Relaxed point defects in Sr3P2H4 (C2/m)

Each is one defect in a periodic cell, named by the atoms that it adds and removes. Nearby atoms may have rearranged, and its site needn't be the most stable one. Unless it was free, the lattice is the bulk crystal's, which may come from another functional.

Sr in place of one P atom (H32P15Sr25, charge +3), loosely relaxed in r2SCAN+rVV10:
72
Lattice="-7.1235 -8.9884 0.0012 7.1235 -8.9884 -0.0012 5.3509 0 10.8758" pbc="T T T"
H -3.712 -9.069 1.259
H 3.937 -13.602 1.433
H 0.403 -11.239 1.406
H 3.968 -8.968 1.352
H 0.339 -6.75 1.476
H 3.926 -4.448 1.455
H 0.607 -2.436 1.523
H 0.529 -15.457 1.562
P 2.584 -13.575 1.919
P -0.959 -11.286 1.867
P 6.397 -11.047 1.938
P 2.616 -8.979 1.859
P -1.028 -6.678 1.919
P 2.557 -4.391 1.892
P 6.311 -6.822 1.977
Sr -5.701 -8.834 2.442
Sr -1.999 -9.056 3.648
Sr 5.127 -13.322 3.667
Sr 1.519 -11.142 3.776
Sr 5.004 -8.964 3.812
Sr 1.509 -6.78 3.769
Sr 5.013 -4.42 3.777
H -4.119 -7.822 4.049
Sr 1.286 -15.117 4.106
Sr 1.431 -2.679 4.093
H 0.398 -8.979 4.527
H 3.792 -2.151 4.501
H 4.017 -11.2 4.553
H 7.584 -9.109 4.58
H 3.985 -6.705 4.556
H 0.236 -13.148 4.741
H 0.299 -4.643 4.7
H 4.872 -13.706 6.089
H 5.031 -8.968 6.245
H -2.075 -8.914 6.184
H 1.518 -11.188 6.269
H 1.495 -6.741 6.259
H 4.974 -4.414 6.266
H 1.434 -15.553 6.404
H 1.432 -2.381 6.427
Sr 0.375 -8.968 7.044
Sr 3.859 -15.79 7.114
Sr 3.917 -11.255 7.08
Sr 7.404 -8.992 7.084
Sr 3.936 -6.703 7.084
Sr 3.899 -2.214 7.083
Sr 0.32 -13.342 7.231
Sr 0.332 -4.612 7.209
P 6.418 -11.264 8.946
P 2.905 -8.986 8.886
P 9.809 -8.991 8.886
P 2.921 -13.505 8.996
P -0.684 -11.139 9.016
P -0.681 -6.81 9.035
P 6.43 -6.715 8.974
P 2.908 -4.474 9.002
H 5.074 -15.602 9.439
H 1.556 -8.999 9.39
H 8.487 -8.974 9.441
H 5.077 -2.355 9.435
H 1.571 -13.488 9.496
H 5.078 -11.251 9.472
H 5.081 -6.715 9.479
H 1.56 -4.495 9.508
Sr 12.17 -8.982 10.486
Sr 5.426 -13.476 10.848
Sr 8.899 -11.265 10.847
Sr 1.961 -11.2 10.791
Sr 5.402 -8.983 10.833
Sr 1.973 -6.792 10.78
Sr 5.428 -4.487 10.848
Sr 8.9 -6.691 10.868

Sr in place of one H atom (H31P16Sr25, charge +1), loosely relaxed in r2SCAN+rVV10:
72
Lattice="-7.1235 -8.9884 0.0012 7.1235 -8.9884 -0.0012 5.3509 0 10.8758" pbc="T T T"
Sr 3.645 -11.245 0.009
Sr 3.645 -6.733 0.009
Sr 7.14 -8.989 0.077
Sr -2.2 -8.991 0.837
H 0.281 -15.695 1.41
H 0.322 -11.222 1.428
H 0.322 -6.755 1.427
H 0.281 -2.283 1.409
H 3.827 -13.439 1.46
H 3.944 -8.989 1.478
H 3.826 -4.54 1.46
P 2.463 -13.414 1.925
P 6.052 -11.275 1.898
P -4.673 -8.989 1.905
P 2.574 -8.989 1.91
P 6.052 -6.704 1.899
P 2.462 -4.564 1.925
P -1.013 -11.296 1.962
P -1.014 -6.684 1.96
Sr 1.455 -15.772 3.73
Sr 1.455 -2.206 3.73
Sr 5.002 -13.461 3.792
Sr 1.472 -11.205 3.811
Sr 5.061 -8.99 3.794
Sr 1.472 -6.774 3.811
Sr 5.002 -4.518 3.792
Sr -2.163 -8.989 4.036
H 3.926 -15.741 4.632
H 0.324 -13.455 4.575
H 3.913 -11.219 4.608
H 7.436 -8.989 4.623
H 3.912 -6.76 4.608
H 0.324 -4.524 4.575
H 3.925 -2.236 4.632
H 0.297 -8.989 4.666
H 1.433 -15.722 6.245
H 1.432 -2.256 6.245
H 4.986 -13.471 6.273
H 1.441 -11.221 6.302
H 5.002 -8.989 6.315
H 1.441 -6.757 6.302
H 4.986 -4.507 6.273
H -2.158 -8.989 6.414
Sr 0.315 -13.451 7.033
Sr 7.502 -8.989 7.041
Sr 0.315 -4.527 7.034
Sr 3.85 -15.706 7.116
Sr 3.897 -11.253 7.084
Sr 3.897 -6.724 7.084
Sr 3.849 -2.272 7.116
Sr 0.319 -8.989 7.162
P 2.817 -13.484 8.947
P -0.793 -11.26 8.948
P 6.465 -11.303 8.905
P 2.892 -8.989 8.893
P -0.792 -6.718 8.948
P 6.466 -6.674 8.904
P 2.817 -4.494 8.947
P 9.964 -8.989 8.989
H 1.446 -13.643 9.352
H 5.128 -11.188 9.434
H 5.128 -6.789 9.433
H 1.446 -4.337 9.354
H 4.992 -15.752 9.464
H 8.608 -8.989 9.485
H 4.991 -2.226 9.463
H 1.624 -8.988 9.598
Sr 5.928 -8.988 10.59
Sr 1.518 -11.505 10.811
Sr 1.52 -6.475 10.812
Sr 5.29 -13.449 10.864
Sr 5.289 -4.529 10.863

Sr in place of one H atom (H31P16Sr25, charge +3), relaxed in r2SCAN+rVV10:
72
Lattice="-7.1235 -8.9884 0.0012 7.1235 -8.9884 -0.0012 5.3509 0 10.8758" pbc="T T T"
Sr 0.001 -13.485 0.02
Sr -3.52 -11.225 0.039
Sr -0.024 -8.988 0.02
Sr -3.52 -6.752 0.039
Sr 0.001 -4.492 0.02
H 0.246 -15.783 1.333
H 0.246 -2.194 1.333
H 3.94 -13.413 1.355
H 0.324 -11.246 1.443
H 3.842 -8.988 1.35
H 0.324 -6.731 1.443
H 3.94 -4.564 1.355
H -3.328 -8.988 1.689
P 2.581 -13.377 1.815
P 2.488 -8.988 1.841
P 2.581 -4.6 1.816
P -1.03 -11.282 1.924
P 6.037 -11.201 1.878
P 6.037 -6.776 1.878
P -1.03 -6.695 1.924
P -4.689 -8.988 2.156
Sr 1.399 -15.388 3.548
Sr 1.399 -2.588 3.548
Sr -1.778 -8.988 3.655
Sr 4.857 -8.988 3.713
Sr 5.024 -13.434 3.77
Sr 1.506 -11.227 3.775
Sr 1.506 -6.75 3.775
Sr 5.024 -4.543 3.77
H 0.367 -13.428 4.631
H 3.904 -11.238 4.594
H 0.466 -8.988 4.614
H 3.904 -6.739 4.594
H 0.367 -4.549 4.631
H 3.713 -15.815 4.779
H 3.713 -2.162 4.779
Sr -4.434 -8.988 5.448
H 8.097 -10.653 5.789
H 8.097 -7.324 5.789
H -2.147 -8.988 6.197
H 4.913 -8.988 6.204
H 5.045 -13.449 6.269
H 1.397 -11.238 6.29
H 1.397 -6.739 6.29
H 5.045 -4.528 6.269
Sr 0.32 -13.471 7.127
Sr 3.831 -11.238 7.1
Sr 0.396 -8.989 7.133
Sr 3.831 -6.738 7.1
Sr 0.32 -4.506 7.127
Sr 4.125 -15.517 7.271
Sr 7.06 -8.988 7.339
Sr 4.125 -2.46 7.271
P 9.967 -8.988 8.677
P 2.815 -13.47 8.976
P 6.338 -11.295 9.016
P -0.642 -11.226 9.041
P 2.847 -8.988 9.019
P -0.641 -6.751 9.041
P 6.338 -6.681 9.016
P 2.815 -4.507 8.977
H 8.661 -8.988 9.283
H 1.473 -13.5 9.486
H 4.98 -11.293 9.486
H 1.486 -8.988 9.489
H 4.98 -6.684 9.486
H 1.473 -4.477 9.486
H 5.146 -15.735 9.578
H 5.145 -2.242 9.578
Sr 8.901 -11.191 10.805
Sr 8.901 -6.786 10.805
Sr -1.76 -8.989 10.876

P in place of one Sr atom (H32P17Sr23, charge +1), loosely relaxed in r2SCAN+rVV10:
72
Lattice="-7.1235 -8.9884 0.0012 7.1235 -8.9884 -0.0012 5.3509 0 10.8758" pbc="T T T"
Sr -3.522 -6.795 0.047
Sr -0.014 -4.492 0.025
H 0.313 -6.65 1.339
H 0.221 -2.198 1.334
H 0.325 -15.779 1.424
H 3.869 -13.47 1.38
H 3.934 -4.422 1.357
H 3.751 -9.225 1.589
H -3.258 -8.961 1.648
P 2.501 -13.532 1.819
H 0.2 -10.547 1.831
P -4.675 -9.008 1.841
P 6.012 -11.23 1.876
P 6.083 -6.741 1.867
P -1.08 -11.175 1.98
P 2.384 -8.973 1.967
P -0.978 -6.866 1.956
P 2.627 -4.367 1.955
Sr 1.597 -11.462 3.748
P -1.723 -9.886 3.714
Sr 1.514 -6.568 3.681
Sr 1.318 -2.152 3.685
Sr 1.535 -15.799 3.779
Sr 5.052 -13.541 3.77
Sr 4.994 -8.974 3.777
Sr 5.138 -4.644 3.751
H -2.382 -10.964 4.431
H -0.543 -10.087 4.534
H 0.367 -13.519 4.591
H 3.944 -11.28 4.561
H 7.379 -9.005 4.612
H 3.952 -6.715 4.582
H 0.395 -4.429 4.565
H 3.595 -15.16 4.771
H 1.382 -6.894 6.13
H 1.636 -2.214 6.143
H 1.415 -11.116 6.174
H 4.936 -4.358 6.18
H 5.108 -13.413 6.299
H 4.967 -8.981 6.275
H 8.483 -6.788 6.304
H -2.136 -9.015 6.425
Sr 3.886 -15.728 7.062
Sr 0.341 -13.48 7.097
Sr 3.899 -11.232 7.076
Sr 7.446 -8.965 7.098
Sr 3.862 -6.748 7.089
Sr 0.353 -4.476 7.083
Sr 0.259 -8.994 7.164
Sr 3.921 -2.187 7.203
P 2.833 -8.986 8.928
P 6.398 -6.689 8.942
P 2.844 -13.449 8.979
P -0.717 -11.262 8.998
P 6.397 -11.217 8.986
P 9.928 -8.966 8.998
P -0.684 -6.727 8.967
P 2.842 -4.505 8.968
H 5.069 -15.752 9.405
H 5.023 -11.254 9.415
H 5.047 -6.651 9.437
H 1.495 -13.451 9.481
H 8.584 -8.983 9.517
H 1.502 -8.937 9.47
H 1.499 -4.547 9.482
H 5.063 -2.247 9.51
Sr 5.404 -13.535 10.801
Sr 1.754 -11.152 10.839
Sr 8.886 -11.248 10.845
Sr 5.357 -8.895 10.772
Sr 5.345 -17.958 10.861
Sr 8.92 -6.731 10.872

P in place of one Sr atom (H32P17Sr23, charge +3), loosely relaxed in r2SCAN+rVV10:
72
Lattice="-7.1235 -8.9884 0.0012 7.1235 -8.9884 -0.0012 5.3509 0 10.8758" pbc="T T T"
H -4.055 -8.916 0.622
P 0.337 -17.575 0.771
P 6.339 -10.426 1.313
H 0.41 -2.224 1.342
H 3.885 -13.501 1.447
H 0.251 -11.188 1.417
H 3.856 -8.991 1.389
H 0.288 -6.722 1.393
H 3.844 -4.43 1.409
H 0.192 -15.11 1.782
P -4.868 -8.938 1.787
P 6.248 -7.072 1.785
P 2.526 -13.503 1.93
P -1.102 -11.318 1.895
P -1.054 -6.664 1.906
P 2.493 -4.487 1.908
P 2.534 -9.005 1.959
Sr 1.468 -11.277 3.755
Sr -1.997 -8.993 3.8
Sr 1.468 -6.75 3.76
Sr 1.488 -2.237 3.793
Sr 1.495 -15.721 3.898
Sr 4.939 -13.659 3.912
Sr 4.967 -9.019 3.891
Sr 4.927 -4.44 3.853
H 0.249 -13.622 4.519
H 7.507 -9.008 4.542
H 0.232 -4.294 4.465
H 3.859 -15.857 4.6
H 4.129 -11.348 4.575
H 0.388 -9.033 4.552
H 3.957 -6.749 4.582
H 3.872 -2.128 4.553
H 1.535 -11.304 6.215
H 1.474 -2.254 6.237
H 1.459 -15.759 6.312
H 4.973 -9.02 6.308
H -2.005 -8.93 6.291
H 1.295 -6.687 6.296
H 4.933 -4.474 6.276
H 5.139 -13.79 6.405
Sr 0.436 -4.37 6.969
Sr 0.315 -13.533 7.076
Sr 3.903 -11.272 7.11
Sr 0.396 -9.101 7.088
Sr 7.432 -9.016 7.094
Sr 3.886 -6.732 7.102
Sr 3.832 -15.891 7.159
Sr 3.938 -2.184 7.16
P 2.916 -13.561 8.943
P -0.617 -11.335 8.854
P 2.8 -4.458 8.944
P 6.402 -11.319 8.957
P 2.869 -8.97 8.998
P 9.878 -9.001 9.026
P 6.378 -6.78 8.967
H 1.565 -13.634 9.436
H 5.041 -11.245 9.422
H 1.5 -9.074 9.418
H 8.475 -9.035 9.356
H 1.445 -4.434 9.448
H 5.027 -6.73 9.466
H 5.34 -1.85 9.518
H 4.97 -15.887 9.699
P -0.933 -7.652 9.709
Sr 1.816 -11.335 10.734
Sr 5.41 -4.439 10.716
Sr 5.375 -13.434 10.831
Sr 8.897 -11.183 10.832
Sr 8.865 -6.801 10.844
Sr 1.926 -6.625 10.823
Sr 5.356 -8.995 10.874

P in place of one Sr atom (H32P17Sr23, charge -1), loosely relaxed in r2SCAN+rVV10:
72
Lattice="-7.1235 -8.9884 0.0012 7.1235 -8.9884 -0.0012 5.3509 0 10.8758" pbc="T T T"
Sr -3.569 -11.183 0.038
Sr -0.071 -9.001 0.043
Sr -3.58 -6.791 0.023
H 0.297 -11.447 1.345
H 3.836 -9.003 1.338
H 0.275 -6.569 1.294
H 0.173 -2.226 1.319
H 0.232 -15.749 1.375
H 3.787 -13.525 1.375
H 3.803 -4.437 1.388
P 2.458 -8.98 1.746
P 2.421 -13.476 1.828
P 5.95 -11.22 1.826
P -4.758 -8.99 1.796
P 5.989 -6.787 1.82
P -1.035 -11.27 1.863
P -1.036 -6.754 1.864
P 2.474 -4.457 1.941
H -3.336 -9.035 1.981
Sr 5.072 -4.569 3.647
Sr 1.422 -15.784 3.727
Sr 4.956 -13.527 3.708
Sr 1.422 -6.798 3.734
Sr 1.26 -2.146 3.658
Sr 1.429 -11.185 3.754
Sr 4.789 -8.993 3.785
H 3.885 -11.309 4.512
H 3.905 -6.691 4.519
H 0.272 -4.448 4.533
H 0.299 -13.531 4.56
H 7.296 -9.01 4.596
H 3.622 -15.363 4.685
P -1.837 -9.625 4.935
H 2.236 -8.999 5.161
H -1.146 -10.732 5.56
H 4.858 -4.431 6.137
H 1.539 -2.272 6.138
H 1.311 -6.661 6.234
H 4.963 -13.412 6.251
H 1.349 -11.354 6.264
H -2.115 -9.119 6.275
H 4.996 -8.988 6.272
H 8.444 -6.763 6.268
Sr 0.234 -13.491 7.046
Sr 3.793 -11.17 6.991
Sr 0.481 -9.021 7.048
Sr 3.77 -6.823 6.996
Sr 0.257 -4.484 7.027
Sr 3.782 -15.589 7.052
Sr 7.382 -8.973 7.062
Sr 3.832 -2.348 7.183
P -0.773 -6.777 8.846
P 2.759 -13.434 8.925
P -0.744 -11.238 8.936
P 6.355 -11.236 8.893
P 9.967 -8.967 8.887
P 6.316 -6.727 8.901
P 2.763 -4.559 8.935
P 2.833 -8.995 8.98
H 8.602 -9.008 9.339
H 5.016 -15.804 9.381
H 1.407 -13.403 9.415
H 4.997 -11.21 9.362
H 4.983 -6.779 9.432
H 1.408 -4.546 9.413
H 1.483 -8.997 9.47
H 5.044 -2.203 9.47
Sr 5.293 -13.513 10.782
Sr 8.822 -11.256 10.816
Sr 12.445 -8.985 10.83
Sr 8.833 -6.721 10.81
Sr 5.275 -4.49 10.84

P in place of one Sr atom (H32P17Sr23, charge -3), loosely relaxed in r2SCAN+rVV10:
72
Lattice="-7.1235 -8.9884 0.0012 7.1235 -8.9884 -0.0012 5.3509 0 10.8758" pbc="T T T"
Sr -3.531 -11.185 0.009
Sr -0.018 -9.002 0.028
H 3.88 -13.524 1.327
H 0.321 -11.471 1.293
H 3.88 -9 1.284
H 0.315 -6.519 1.287
H 3.854 -4.472 1.337
H 0.292 -15.777 1.423
H 0.278 -2.243 1.416
P 2.518 -13.51 1.788
P -4.681 -8.988 1.805
P 2.521 -9.008 1.752
P -0.995 -6.744 1.841
P 2.489 -4.504 1.79
P -0.987 -11.257 1.857
P 6.032 -11.237 1.854
H -3.25 -9.026 1.873
P 6.045 -6.778 1.855
Sr 1.492 -11.274 3.744
Sr 1.452 -6.776 3.744
Sr 4.997 -4.504 3.733
Sr 1.504 -15.77 3.793
Sr 4.994 -13.507 3.753
Sr 4.872 -9 3.766
Sr 1.484 -2.212 3.769
H 0.281 -13.539 4.482
H 3.953 -11.278 4.503
H 3.926 -6.718 4.507
H 0.306 -4.478 4.503
H 7.355 -8.99 4.575
H 3.196 -3.433 4.937
H 2.066 -9.012 5.022
H 2.997 -14.249 5.094
P -2.202 -8.889 5.326
H 1.397 -11.355 6.234
H 1.424 -6.635 6.239
H 5.158 -4.598 6.249
H 5.162 -13.399 6.26
H 8.45 -11.156 6.277
H 5.024 -9.004 6.252
H 8.444 -6.845 6.288
H -2.212 -8.889 6.781
Sr 3.872 -2.319 6.949
Sr 3.839 -15.584 7.001
Sr 0.395 -13.538 6.979
Sr 3.848 -11.236 6.98
Sr 0.412 -8.983 6.956
Sr 3.867 -6.771 6.991
Sr 0.383 -4.465 7.003
Sr 7.456 -9.003 7.063
P 6.383 -11.251 8.914
P -0.685 -11.241 8.885
P 2.873 -9.002 8.925
P 9.987 -8.987 8.919
P 6.39 -6.752 8.911
P -0.68 -6.741 8.912
P 2.856 -4.522 8.91
P 2.832 -13.439 8.954
H 5.076 -2.207 9.345
H 5.08 -15.796 9.366
H 1.475 -13.404 9.426
H 5.047 -11.254 9.441
H 1.513 -8.999 9.39
H 5.058 -6.751 9.449
H 1.505 -4.569 9.402
H 8.655 -8.994 9.466
Sr 5.347 -13.538 10.806
Sr 8.903 -11.261 10.789
Sr -1.746 -9.002 10.824
Sr 8.897 -6.735 10.803
Sr 5.35 -4.457 10.785
Sr 1.829 -6.803 10.868

P in place of one Sr atom (H32P17Sr23, charge +2, atomic moments summing to 0.4 μB), loosely relaxed in r2SCAN+rVV10:
72
Lattice="-7.1235 -8.9884 0.0012 7.1235 -8.9884 -0.0012 5.3509 0 10.8758" pbc="T T T"
H -4.083 -8.929 0.597
P 0.285 -17.653 0.684
H 0.413 -2.312 1.338
H 3.876 -13.485 1.433
H 0.264 -11.221 1.4
H 3.883 -8.998 1.416
H 0.291 -6.719 1.385
H 3.858 -4.449 1.392
P 6.299 -10.614 1.527
H 0.178 -15.145 1.767
P -4.892 -8.939 1.765
P 6.238 -7.113 1.774
P 2.523 -13.484 1.931
P -1.089 -11.323 1.883
P -1.05 -6.68 1.903
P 2.508 -4.502 1.894
P 2.546 -9.005 1.952
Sr 4.984 -13.564 3.842
Sr 1.465 -11.267 3.757
Sr -2.032 -8.999 3.766
Sr 1.47 -6.748 3.757
Sr 4.946 -4.466 3.824
Sr 1.467 -2.249 3.764
Sr 1.497 -15.725 3.857
Sr 4.993 -9.028 3.889
H 0.267 -13.605 4.528
H 0.283 -4.37 4.509
H 3.886 -15.817 4.593
H 4.05 -11.316 4.615
H 0.366 -9.021 4.568
H 7.539 -8.994 4.579
H 3.951 -6.756 4.602
H 3.877 -2.163 4.555
H 1.509 -11.286 6.226
H 1.45 -2.285 6.237
H 1.469 -15.742 6.3
H 4.988 -9.015 6.319
H -2.039 -8.948 6.26
H 1.345 -6.701 6.28
H 4.948 -4.492 6.263
H 5.096 -13.696 6.358
Sr 0.403 -4.442 7.035
Sr 0.313 -13.513 7.087
Sr 3.889 -11.264 7.129
Sr 0.363 -9.063 7.125
Sr 7.445 -9.014 7.105
Sr 3.882 -6.732 7.119
Sr 3.872 -15.86 7.159
Sr 3.933 -2.196 7.158
P 2.897 -13.55 8.949
P -0.64 -11.329 8.873
P 6.406 -11.304 8.966
P 2.863 -8.961 9.005
P 9.893 -8.998 9.003
P 6.387 -6.773 8.973
P 2.819 -4.457 8.959
H 8.493 -9.024 9.348
H 1.547 -13.614 9.443
H 5.049 -11.263 9.444
H 1.495 -9.034 9.439
H 5.036 -6.728 9.469
H 1.463 -4.444 9.455
H 4.91 -15.883 9.632
P -0.871 -7.384 9.598
H 5.362 -1.779 9.559
Sr 1.805 -11.324 10.748
Sr 5.392 -4.441 10.746
Sr 5.395 -13.483 10.807
Sr 8.936 -11.18 10.844
Sr 8.892 -6.808 10.841
Sr 1.897 -6.624 10.84
Sr 5.361 -9.001 10.873

P in place of one Sr atom (H32P17Sr23, charge -2, atomic moments summing to 0.5 μB), relaxed in r2SCAN+rVV10:
72
Lattice="-7.1235 -8.9884 0.0012 7.1235 -8.9884 -0.0012 5.3509 0 10.8758" pbc="T T T"
H 3.884 -13.515 1.321
H 0.331 -11.41 1.316
H 3.863 -9 1.289
H 0.328 -6.575 1.313
H 3.862 -4.482 1.33
H 0.294 -15.769 1.418
H 0.282 -2.246 1.412
P 2.523 -13.516 1.786
P -4.683 -8.987 1.803
P 2.501 -9.008 1.751
P -1.004 -6.734 1.841
P 2.499 -4.496 1.789
P -0.996 -11.25 1.858
P 6.035 -11.242 1.85
H -3.252 -9.014 1.864
P 6.048 -6.765 1.853
Sr 1.492 -15.766 3.798
Sr 4.99 -13.496 3.773
Sr 1.509 -11.289 3.767
Sr 4.865 -8.998 3.774
Sr 1.475 -6.758 3.762
Sr 4.992 -4.505 3.756
Sr 1.48 -2.209 3.778
H 0.277 -13.529 4.478
H 3.958 -11.278 4.502
H 3.93 -6.714 4.504
H 0.303 -4.481 4.494
H 7.35 -8.989 4.571
H 2.096 -9.008 5.025
H 3.164 -3.47 4.958
H 2.99 -14.242 5.095
P -2.188 -8.908 5.322
H 1.403 -11.352 6.24
H 1.422 -6.637 6.242
H 5.167 -13.405 6.265
H 8.447 -11.154 6.28
H 5.026 -9.004 6.257
H 8.447 -6.849 6.289
H 5.159 -4.596 6.258
H -2.201 -8.91 6.777
Sr 0.44 -8.988 6.942
Sr 3.83 -15.584 6.99
Sr 0.406 -13.538 6.968
Sr 3.849 -11.238 6.977
Sr 3.865 -6.773 6.984
Sr 0.39 -4.463 6.99
Sr 3.858 -2.331 6.952
Sr 7.455 -9.002 7.055
P 6.382 -11.252 8.922
P -0.692 -11.243 8.886
P 2.869 -9.002 8.926
P 9.985 -8.989 8.922
P -0.694 -6.739 8.903
P 6.39 -6.748 8.917
P 2.858 -4.529 8.921
P 2.841 -13.442 8.962
H 5.069 -2.204 9.346
H 5.067 -15.794 9.361
H 1.479 -13.418 9.423
H 5.041 -11.272 9.437
H 1.508 -9.001 9.387
H 5.051 -6.726 9.438
H 1.503 -4.562 9.402
H 8.65 -8.992 9.463
Sr 5.361 -13.533 10.805
Sr 8.907 -11.258 10.786
Sr -1.754 -9 10.818
Sr 8.902 -6.738 10.801
Sr 5.363 -4.46 10.782
Sr 1.805 -11.181 10.871
Sr 5.342 -8.998 10.859
Sr 1.812 -6.808 10.853

P in place of one H atom (H31P17Sr24, charge +2), relaxed in r2SCAN+rVV10:
72
Lattice="-7.1235 -8.9884 0.0012 7.1235 -8.9884 -0.0012 5.3509 0 10.8758" pbc="T T T"
Sr 3.547 -11.161 0.025
Sr -0.05 -8.99 0.024
Sr 3.547 -6.819 0.026
H -3.156 -8.99 1.311
H 0.276 -15.764 1.392
H 3.912 -13.514 1.395
H 0.311 -11.274 1.407
H 0.311 -6.707 1.408
H 3.911 -4.465 1.394
H 0.273 -2.215 1.398
H 3.792 -8.99 1.573
P 2.565 -13.428 1.891
P -1.041 -11.352 1.897
P -4.496 -8.989 1.878
P 2.39 -8.99 1.913
P -1.04 -6.628 1.898
P 2.564 -4.551 1.889
P 6.14 -10.86 2.049
P 6.143 -7.115 2.046
P 6.764 -8.987 3.055
Sr 1.678 -15.669 3.72
Sr -2.029 -8.991 3.737
Sr 1.678 -2.31 3.718
Sr 5.03 -13.4 3.831
Sr 1.357 -11.342 3.794
Sr 1.361 -6.637 3.793
Sr 5.029 -4.578 3.831
Sr 4.162 -8.989 4.243
H 4.019 -15.665 4.6
H 0.362 -13.586 4.583
H 0.448 -8.988 4.604
H 0.362 -4.393 4.582
H 4.019 -2.315 4.603
H 3.766 -11.326 4.722
H 3.769 -6.655 4.72
H 1.451 -15.903 6.172
H -2.093 -8.988 6.243
H 1.451 -2.078 6.174
H 5.032 -13.471 6.305
H 1.413 -11.287 6.3
H 1.413 -6.692 6.299
H 5.033 -4.508 6.308
H 4.974 -8.991 6.484
Sr 3.925 -15.764 7.105
Sr 0.358 -13.54 7.109
Sr 0.348 -8.99 7.102
Sr 0.354 -4.439 7.11
Sr 3.926 -2.214 7.103
Sr 3.857 -11.334 7.226
Sr 7.43 -8.99 7.169
Sr 3.856 -6.647 7.224
P 2.863 -13.583 9.037
P -0.68 -11.274 8.95
P 6.429 -11.226 9.015
P 2.837 -8.99 8.958
P 10.001 -8.99 8.992
P 6.429 -6.753 9.014
P -0.679 -6.707 8.951
P 2.863 -4.396 9.035
H 5.093 -15.695 9.453
H 1.513 -13.538 9.529
H 5.075 -11.196 9.501
H 1.504 -8.989 9.502
H 8.646 -8.989 9.475
H 5.075 -6.784 9.5
H 1.514 -4.442 9.528
H 5.093 -2.286 9.453
Sr -1.601 -8.991 10.718
Sr 5.445 -13.464 10.812
Sr 5.444 -4.516 10.812
Sr 1.834 -11.254 10.862
Sr 1.835 -6.724 10.861

P in place of one H atom (H31P17Sr24, charge +4), loosely relaxed in r2SCAN+rVV10:
72
Lattice="-7.1235 -8.9884 0.0012 7.1235 -8.9884 -0.0012 5.3509 0 10.8758" pbc="T T T"
Sr -0.039 -8.966 0.026
H 0.274 -15.865 1.004
H 3.949 -13.422 1.415
H 0.235 -11.128 1.431
H 3.829 -8.967 1.447
H 0.266 -6.783 1.424
H 3.926 -4.448 1.423
H 0.42 -2.347 1.356
P 2.593 -13.4 1.897
P -1.104 -11.287 1.935
P 2.464 -8.974 1.919
P -4.904 -8.807 1.894
P -1.073 -6.629 1.931
P 2.567 -4.501 1.894
P 6.314 -10.921 1.974
P 6.42 -7.129 2.031
H -4.272 -9.978 2.42
P 7.344 -9.014 2.778
Sr 5.049 -13.426 3.85
Sr 1.407 -11.237 3.79
Sr -2.003 -8.941 3.817
Sr 1.42 -6.713 3.792
Sr 5.047 -4.496 3.835
Sr 1.697 -15.379 3.914
Sr 1.568 -2.596 3.946
Sr 4.569 -8.991 3.982
H 4.007 -15.687 4.617
H 0.339 -13.471 4.607
H 3.895 -11.227 4.638
H 0.385 -8.966 4.584
H 3.931 -6.721 4.611
H 3.9 -2.211 4.555
H 0.333 -4.516 4.654
H 1.445 -15.817 6.257
H 5.005 -13.469 6.31
H 1.464 -11.253 6.287
H -2.082 -8.971 6.295
H 5.055 -8.978 6.306
H 1.465 -6.707 6.29
H 4.994 -4.46 6.281
H 1.405 -2.15 6.276
Sr 3.936 -15.73 7.138
Sr 0.351 -13.503 7.128
Sr 0.383 -8.976 7.089
Sr 3.918 -2.208 7.103
Sr 3.878 -11.273 7.172
Sr 7.431 -8.974 7.188
Sr 3.884 -6.675 7.158
Sr 0.329 -4.482 7.173
P -0.662 -11.288 8.935
P 2.887 -13.55 9.045
P 6.407 -11.193 9.009
P 2.833 -8.964 9.021
P 9.923 -8.967 8.956
P 6.415 -6.755 8.999
P -0.679 -6.706 9.018
P 2.882 -4.396 9.018
H 5.103 -2.4 9.405
H 5.078 -15.61 9.469
H 1.524 -13.535 9.508
H 5.052 -11.164 9.495
H 8.589 -8.981 9.486
H 1.468 -8.943 9.486
H 5.057 -6.782 9.477
H 1.529 -4.404 9.511
Sr -1.773 -9.052 10.462
Sr 5.46 -13.378 10.825
Sr 1.859 -11.278 10.783
Sr 1.878 -6.641 10.813
Sr 5.447 -4.557 10.794
Sr 8.883 -11.164 10.865
Sr 8.871 -6.779 10.873
